Relaxed structures: Fd-3m Ag2MoO4(110) on P213 OsSi(110)

1 cell of Ag2MoO4(110) on 2 of OsSi(110), with [1-10] along [1-10]; the film is strained by +2.7% and +2.7% in the plane and −3.4% along its normal. The learned potential PET-MAD placed the film on the substrate, for up to three pairs of terminations. DFT then relaxed up to 6 Å on each side of the interface, with the rest of the substrate held and the rest of the film rigid, and the same atoms of each slab alone.

The interface (24 Ag, 12 Mo, 48 O, 56 Os and 56 Si atoms), relaxed in r2SCAN+rVV10:
196
Lattice="0 6.7093 0 -9.4883 0 0 0 0 56" pbc="T T F"
Si -6.626 3.384 6.929
Si -1.882 3.384 6.929
Os -8.927 2.669 7.491
Os -4.183 2.669 7.491
Si -7.579 0.673 7.557
Si -2.835 0.673 7.557
Os -5.261 0.17 8.265
Os -0.517 0.17 8.265
Os -7.592 5.117 8.305
Os -2.848 5.117 8.305
Si -5.136 4.556 8.889
Si -0.392 4.556 8.889
Os -6.537 2.534 9.168
Os -1.793 2.534 9.168
Si -9.061 1.802 9.707
Si -4.317 1.802 9.707
Si -6.682 6.692 10.172
Si -1.938 6.692 10.172
Si -7.507 3.993 10.786
Si -2.763 3.993 10.786
Os -8.917 5.882 10.769
Os -4.173 5.882 10.769
Os -7.691 1.683 11.627
Os -2.947 1.683 11.627
Os -5.323 3.368 11.615
Os -0.579 3.368 11.615
Si -5.153 1.099 12.437
Si -0.409 1.099 12.437
Os -6.522 5.872 12.437
Os -1.778 5.872 12.437
Si -9.079 5.032 13.015
Si -4.335 5.032 13.015
Si -6.707 3.355 13.537
Si -1.963 3.355 13.537
Si -7.525 0.578 14.115
Si -2.781 0.578 14.115
Os -8.894 2.515 14.115
Os -4.15 2.515 14.115
Os -5.338 0 14.954
Os -0.594 0 14.954
Os -7.71 5.032 14.952
Os -2.966 5.032 14.952
Os -6.522 2.517 15.792
Os -1.778 2.517 15.792
Si -5.153 4.454 15.792
Si -0.409 4.454 15.792
Si -9.079 1.677 16.37
Si -4.335 1.677 16.37
Si -6.707 0 16.891
Si -1.963 0 16.891
Si -7.525 3.933 17.469
Si -2.781 3.933 17.469
Os -8.894 5.869 17.469
Os -4.15 5.869 17.469
Os -7.71 1.677 18.307
Os -2.966 1.677 18.307
Os -5.338 3.355 18.309
Os -0.594 3.355 18.309
Si -5.153 1.099 19.147
Si -0.409 1.099 19.147
Os -6.522 5.872 19.147
Os -1.778 5.872 19.147
Si -9.079 5.032 19.725
Si -4.335 5.032 19.725
Si -6.707 3.355 20.246
Si -1.963 3.355 20.246
Si -7.525 0.578 20.824
Si -2.781 0.578 20.824
Os -8.894 2.515 20.824
Os -4.15 2.515 20.824
Os -5.338 0 21.664
Os -0.594 0 21.664
Os -7.71 5.032 21.661
Os -2.966 5.032 21.661
Os -6.522 2.517 22.501
Os -1.778 2.517 22.501
Si -5.153 4.454 22.501
Si -0.409 4.454 22.501
Si -9.079 1.677 23.079
Si -4.335 1.677 23.079
Si -6.707 0 23.6
Si -1.963 0 23.6
Si -7.525 3.933 24.178
Si -2.781 3.933 24.178
Os -8.894 5.869 24.178
Os -4.15 5.869 24.178
Os -7.699 1.67 24.982
Os -2.955 1.671 25.01
Os -5.304 3.348 25.023
Os -0.582 3.362 24.999
Si -0.399 1.057 25.832
Os -6.547 5.846 25.825
Si -5.119 1.044 25.867
Os -1.814 5.846 25.867
Si -9.045 5.058 26.452
Si -4.305 5.089 26.491
Si -6.69 3.288 26.908
Si -1.955 3.345 26.924
Os -8.876 2.482 27.449
Os -4.137 2.505 27.521
Si -7.497 0.514 27.674
Si -2.77 0.515 27.724
Os -5.193 0.025 28.238
Os -0.484 6.643 28.243
Os -7.596 4.911 28.362
Os -2.904 4.944 28.449
Si -5.246 4.412 29.013
Si -0.378 4.389 28.996
Os -1.667 2.452 29.15
Os -6.529 2.416 29.177
Si -8.952 1.639 29.707
Si -4.675 1.354 30.179
O -3.157 1.997 30.514
O -2.985 5.338 30.591
Ag -0.075 6.134 30.889
Ag -7.54 4.083 31.144
Ag -7.375 1.146 31.639
O -4.809 0.574 31.688
Mo -1.74 2.93 31.723
O -0.514 4.197 32.032
Mo -3.972 5.617 32.061
O -5.44 4.671 32.187
O -1.173 1.489 32.5
O -3.138 3.578 32.703
Ag -5.276 2.678 33.468
O -3.052 6.084 33.517
O -7.504 6.361 33.508
O -7.744 2.789 33.558
Ag -0.453 6.263 33.63
Ag -2.859 1.268 34.902
O -5.362 0.943 34.983
Mo -8.774 2.905 34.994
Ag -2.897 4.369 35.04
O -0.261 4.396 35.001
O -5.546 4.762 35.022
Mo -6.479 6.255 34.965
O -0.377 1.51 35.14
O -7.734 2.902 36.44
O -7.481 6.262 36.439
Ag -5.231 2.904 36.56
Ag -0.489 6.258 36.561
O -2.731 2.908 36.687
O -2.983 6.261 36.689
O -5.056 1.031 38.139
Ag -7.603 1.228 38.141
O -0.663 1.426 38.144
Mo -1.7 2.878 38.143
O -0.696 4.33 38.143
Ag -7.602 4.582 38.141
O -5.024 4.834 38.138
Mo -4.02 6.287 38.141
O -2.737 2.907 39.595
O -2.99 6.256 39.597
Ag -5.233 2.903 39.717
Ag -0.487 6.259 39.717
O -7.727 2.906 39.846
O -7.476 6.263 39.844
O -5.44 0.976 41.299
Ag -2.858 1.227 41.297
O -0.28 1.479 41.295
Mo -8.765 2.932 41.297
O -0.312 4.385 41.295
Ag -2.859 4.582 41.298
O -5.407 4.781 41.301
Mo -6.444 6.232 41.3
O -7.734 2.902 42.753
O -7.481 6.262 42.752
Ag -5.231 2.904 42.874
Ag -0.489 6.258 42.874
O -2.731 2.908 43
O -2.983 6.261 43.002
O -5.115 1.011 44.293
Mo -1.673 2.929 44.427
O -0.608 4.349 44.399
O -5.065 4.759 44.357
Mo -4.1 6.261 44.395
Ag -7.604 1.077 44.543
O -0.7 1.433 44.521
Ag -7.572 4.758 44.619
O -2.731 3.052 45.843
Ag -5.151 2.889 45.855
O -3.131 6.337 45.863
Ag -0.224 6.332 46.006
O -7.663 2.86 46.079
O -6.412 6.224 46.399
O -0.258 4.462 47.417
Mo -8.755 2.97 47.512
Ag -2.493 1.3 47.555
O -0.327 1.541 47.575
Ag -2.412 4.777 47.64
O -4.699 1.438 47.857
Mo -5.581 6.542 47.929
O -4.416 5.201 48.375
Ag -5.636 3.423 48.617
O -7.759 3.02 48.935
O -6.777 6.638 49.126

The strained slab of Fd-3m Ag2MoO4(110) alone (24 Ag, 12 Mo and 48 O atoms), relaxed in r2SCAN+rVV10:
84
Lattice="0 6.7093 0 -9.4883 0 0 0 0 32" pbc="T T F"
O -2.018 3.276 6.607
O -3.022 6.422 6.758
Ag -0.868 0.048 7.081
O -9.153 1.844 7.374
Mo -0.845 3.168 7.827
O -9.456 4.778 7.927
Ag -7.127 1.429 8.111
O -5.069 4.958 8.131
Ag -7.223 4.607 8.179
Mo -3.984 6.362 8.204
O -4.951 1.163 8.362
O -1.696 2.822 9.343
O -2.874 6.18 9.613
Ag -5.005 2.997 9.728
O -7.84 2.96 9.866
Ag -0.379 6.239 9.861
O -7.43 6.382 9.876
Ag -2.824 1.373 11.103
Ag -2.82 4.42 11.188
O -5.413 4.722 11.195
Mo -8.815 2.861 11.334
Mo -6.38 6.23 11.298
O -5.304 0.927 11.353
O -0.284 1.355 11.358
O -0.34 4.316 11.441
O -7.699 2.851 12.724
O -7.446 6.211 12.722
Ag -5.196 2.853 12.844
Ag -0.454 6.206 12.844
O -2.696 2.857 12.971
O -2.948 6.21 12.972
O -5.021 0.98 14.422
Ag -7.567 1.177 14.425
O -0.627 1.375 14.428
Mo -1.665 2.827 14.427
O -0.661 4.279 14.426
Ag -7.567 4.531 14.424
O -4.989 4.782 14.422
Mo -3.985 6.236 14.424
O -2.702 2.856 15.879
O -2.954 6.205 15.88
Ag -5.198 2.852 16.001
Ag -0.452 6.208 16.001
O -7.692 2.855 16.129
O -7.44 6.211 16.127
O -5.405 0.925 17.583
Ag -2.823 1.176 17.581
O -0.244 1.428 17.578
Mo -8.729 2.881 17.581
O -0.277 4.334 17.579
Ag -2.823 4.531 17.581
O -5.372 4.73 17.584
Mo -6.409 6.181 17.583
O -7.699 2.851 19.037
O -7.446 6.211 19.035
Ag -5.196 2.853 19.157
Ag -0.454 6.206 19.157
O -2.696 2.857 19.284
O -2.948 6.21 19.286
O -5.08 0.96 20.577
O -5.029 4.708 20.64
Mo -1.637 2.877 20.71
O -0.572 4.298 20.682
Mo -4.065 6.21 20.678
Ag -7.569 1.026 20.826
O -0.665 1.382 20.805
Ag -7.537 4.707 20.903
Ag -5.116 2.838 22.139
O -2.696 3.001 22.126
O -3.096 6.285 22.147
Ag -0.189 6.281 22.29
O -7.628 2.809 22.362
O -6.377 6.173 22.682
O -0.223 4.411 23.701
Ag -2.458 1.248 23.838
Mo -8.72 2.919 23.795
O -0.292 1.49 23.859
Ag -2.377 4.726 23.924
O -4.664 1.387 24.141
Mo -5.546 6.491 24.213
O -4.38 5.15 24.659
Ag -5.601 3.372 24.901
O -7.723 2.969 25.218
O -6.742 6.587 25.409
